Relaxed crystal structures

Na3BeAlSi2O8 (P21212), relaxed in r2SCAN:
{"group": "P2_12_12", "cell": {"a": 6.843, "b": 7.173, "c": 7.282}, "sites": [["Na", "2a", 0, 0, 0.0332], ["Na", "4c", 0.2488, 0.213, 0.6765], ["Be", "2a", 0, 0, 0.4317], ["Al", "2b", 0, 0.5, 0.9649], ["Si", "4c", 0.2357, 0.8025, 0.7402], ["O", "4c", 0.0437, 0.6976, 0.8294], ["O", "4c", 0.0826, 0.1636, 0.2927], ["O", "4c", 0.1737, 0.9137, 0.5573], ["O", "4c", 0.2036, 0.4608, 0.105]]}

NaAlSiO4 (P213), relaxed in r2SCAN:
{"group": "P2_13", "cell": {"a": 7.336}, "sites": [["Na", "4a", 0.7734, 0.7734, 0.7734], ["Al", "4a", 0.2843, 0.2843, 0.2843], ["Si", "4a", 0.0226, 0.0226, 0.0226], ["O", "4a", 0.1486, 0.1486, 0.1486], ["O", "12b", 0.6281, 0.6657, 0.0278]]}

Na4Al3Si3O12(O2) (C2), relaxed in r2SCAN:
{"group": "I2", "cell": {"a": 8.776, "b": 8.773, "c": 8.867, "beta": 90.4}, "sites": [["Na", "4c", 0.1664, 0.175, 0.1639], ["Na", "4c", 0.1686, 0.841, 0.8209], ["Al", "4c", 0.5083, 0.0105, 0.2513], ["Al", "2b", 0.5, 0.7612, 0], ["Si", "4c", 0.2509, 0.5136, 0.0119], ["Si", "2b", 0.5, 0.2662, 0], ["O", "4c", 0.1408, 0.1439, 0.419], ["O", "4c", 0.1433, 0.8729, 0.5562], ["O", "4c", 0.446, 0.1698, 0.1448], ["O", "4c", 0.4189, 0.8669, 0.8565], ["O", "4c", 0.1478, 0.4426, 0.145], ["O", "4c", 0.1506, 0.5803, 0.8735], ["O", "4c", 0.0558, 0.0493, 0.9488]]}

Na4Al2Si4O13 (I-42m), relaxed in r2SCAN:
{"group": "I-42m", "cell": {"a": 8.633, "c": 8.731}, "sites": [["Na", "8i", 0.1443, 0.1443, 0.1437], ["Al", "4d", 0, 0.5, 0.25], ["Si", "8g", 0.2476, 0, 0.5], ["O", "8i", 0.1364, 0.1364, 0.429], ["O", "16j", 0.4292, 0.1514, 0.1375], ["O", "2a", 0, 0, 0]]}

Na4Al2Si4O12(O2) (Fmm2), relaxed in r2SCAN:
{"group": "Fmm2", "cell": {"a": 12.298, "b": 12.337, "c": 8.813}, "sites": [["Na", "8c", 0, 0.1642, 0], ["Na", "8d", 0.1474, 0, 0.3151], ["Al", "8b", 0.25, 0.25, 0.4134], ["Si", "16e", 0.1246, 0.1231, 0.6632], ["O", "8c", 0, 0.0619, 0.1999], ["O", "8c", 0, 0.1341, 0.7281], ["O", "8d", 0.141, 0, 0.5969], ["O", "16e", 0.1418, 0.2063, 0.5258], ["O", "16e", 0.2052, 0.1407, 0.8044]]}

NaAlSiO4 (Pnma), relaxed in r2SCAN:
{"group": "Pnma", "cell": {"a": 8.566, "b": 2.726, "c": 10.495}, "sites": [["Na", "4c", 0.7531, 0.25, 0.6641], ["Si", "4c", 0.4177, 0.25, 0.0987], ["Al", "4c", 0.431, 0.25, 0.5996], ["O", "4c", 0.2175, 0.25, 0.1402], ["O", "4c", 0.1105, 0.25, 0.4824], ["O", "4c", 0.5271, 0.25, 0.8029], ["O", "4c", 0.4287, 0.25, 0.4196]]}

Na4Al3Si3O13 (C2), relaxed in r2SCAN:
{"group": "I2", "cell": {"a": 8.567, "b": 8.8, "c": 8.793, "beta": 90.16}, "sites": [["Na", "4c", 0.153, 0.162, 0.1577], ["Na", "4c", 0.1458, 0.8357, 0.8363], ["Al", "4c", 0.5107, -0.0013, 0.2491], ["Al", "2b", 0.5, 0.7501, 0], ["Si", "4c", 0.2515, 0.5012, 0.0116], ["Si", "2b", 0.5, 0.2531, 0], ["O", "4c", 0.1377, 0.1286, 0.4135], ["O", "4c", 0.1429, 0.861, 0.5617], ["O", "4c", 0.439, 0.1551, 0.1429], ["O", "4c", 0.4098, 0.8579, 0.8608], ["O", "4c", 0.1445, 0.4261, 0.1429], ["O", "4c", 0.152, 0.5732, 0.8731], ["O", "2a", 0, 0.0004, 0]]}

Na4Al3Si3O12(O2) (C2), relaxed in PBEsol:
{"group": "I2", "cell": {"a": 8.814, "b": 8.801, "c": 8.898, "beta": 90.4}, "sites": [["Na", "4c", 0.1658, 0.175, 0.1643], ["Na", "4c", 0.17, 0.8409, 0.8213], ["Al", "4c", 0.508, 0.0105, 0.2514], ["Al", "2b", 0.5, 0.7611, 0], ["Si", "4c", 0.2509, 0.5136, 0.0116], ["Si", "2b", 0.5, 0.2661, 0], ["O", "4c", 0.1411, 0.1442, 0.4188], ["O", "4c", 0.1435, 0.8727, 0.557], ["O", "4c", 0.4454, 0.1699, 0.145], ["O", "4c", 0.4193, 0.8663, 0.8558], ["O", "4c", 0.1479, 0.4422, 0.1449], ["O", "4c", 0.1507, 0.5807, 0.8729], ["O", "4c", 0.0572, 0.0476, 0.9507]]}

Na4Al3Si3O12(O2) (P1), relaxed in r2SCAN:
{"group": "P1", "cell": {"a": 7.619, "b": 7.61, "c": 7.64, "alpha": 109.31, "beta": 110.15, "gamma": 109.14}, "sites": [["Na", "1a", 0.334, 0.334, 0.334], ["Na", "1a", 0.6559, -0.0143, 0.0123], ["Na", "1a", 0.0007, 0.6729, -0.0052], ["Na", "1a", -0.0024, 0.0026, 0.6645], ["Al", "1a", 0.5215, 0.2539, 0.7616], ["Al", "1a", 0.762, 0.5165, 0.2588], ["Al", "1a", 0.2597, 0.7569, 0.5195], ["Si", "1a", 0.4774, 0.7346, 0.241], ["Si", "1a", 0.2405, 0.4744, 0.7392], ["Si", "1a", 0.7372, 0.2375, 0.4799], ["O", "1a", 0.567, 0.5827, 0.2885], ["O", "1a", 0.2875, 0.5615, 0.5868], ["O", "1a", 0.5842, 0.2845, 0.5661], ["O", "1a", 0.3869, 0.6803, -0.0115], ["O", "1a", -0.0121, 0.3826, 0.6848], ["O", "1a", 0.6813, -0.0154, 0.3886], ["O", "1a", 0.7345, 0.4592, 0.0107], ["O", "1a", 0.0113, 0.7295, 0.4647], ["O", "1a", 0.4697, 0.0048, 0.7311], ["O", "1a", 0.2896, 0.2814, 0.7177], ["O", "1a", 0.713, 0.285, 0.2864], ["O", "1a", 0.2824, 0.7077, 0.286], ["O", "1a", 0.9942, 0.0145, 0.1097], ["O", "1a", 0.0943, 0.0076, 0.9957]]}

Na4Al3Si3O12(O2) (P1), relaxed in r2SCAN:
{"group": "P1", "cell": {"a": 5.057, "b": 5.229, "c": 12.728, "alpha": 90.31, "beta": 92.11, "gamma": 120.36}, "sites": [["Na", "1a", 0, 0, 0.67], ["Na", "1a", 0.3497, 0.6223, 0.4142], ["Na", "1a", 0.8845, 0.3739, 0.1122], ["Na", "1a", 0.7846, 0.3161, 0.8277], ["Si", "1a", 0.1544, -0.01, -0.0006], ["Si", "1a", 0.6973, 0.3052, 0.3332], ["Si", "1a", 0.3109, 0.6436, 0.6783], ["Al", "1a", 0.0167, -0.0336, 0.2535], ["Al", "1a", 0.6182, 0.2922, 0.5782], ["Al", "1a", 0.4795, 0.6324, 0.9235], ["O", "1a", 1.0424, -0.002, 0.1147], ["O", "1a", 0.7891, 0.3363, 0.4569], ["O", "1a", 0.3389, 0.5238, 0.7947], ["O", "1a", 0.4601, 0.3086, 0.9746], ["O", "1a", 0.8651, 0.9204, 0.9172], ["O", "1a", 0.2369, 0.7265, 0.987], ["O", "1a", 0.9461, 0.6089, 0.2765], ["O", "1a", 0.3592, 0.258, 0.3078], ["O", "1a", 0.7191, 0.0354, 0.2775], ["O", "1a", 0.5306, 1.0037, 0.678], ["O", "1a", -0.0466, 0.5442, 0.6632], ["O", "1a", 0.4114, 0.4796, 0.5952], ["O", "1a", 0.2513, -0.0376, 0.4967], ["O", "1a", 0.977, -0.062, 0.4914]]}
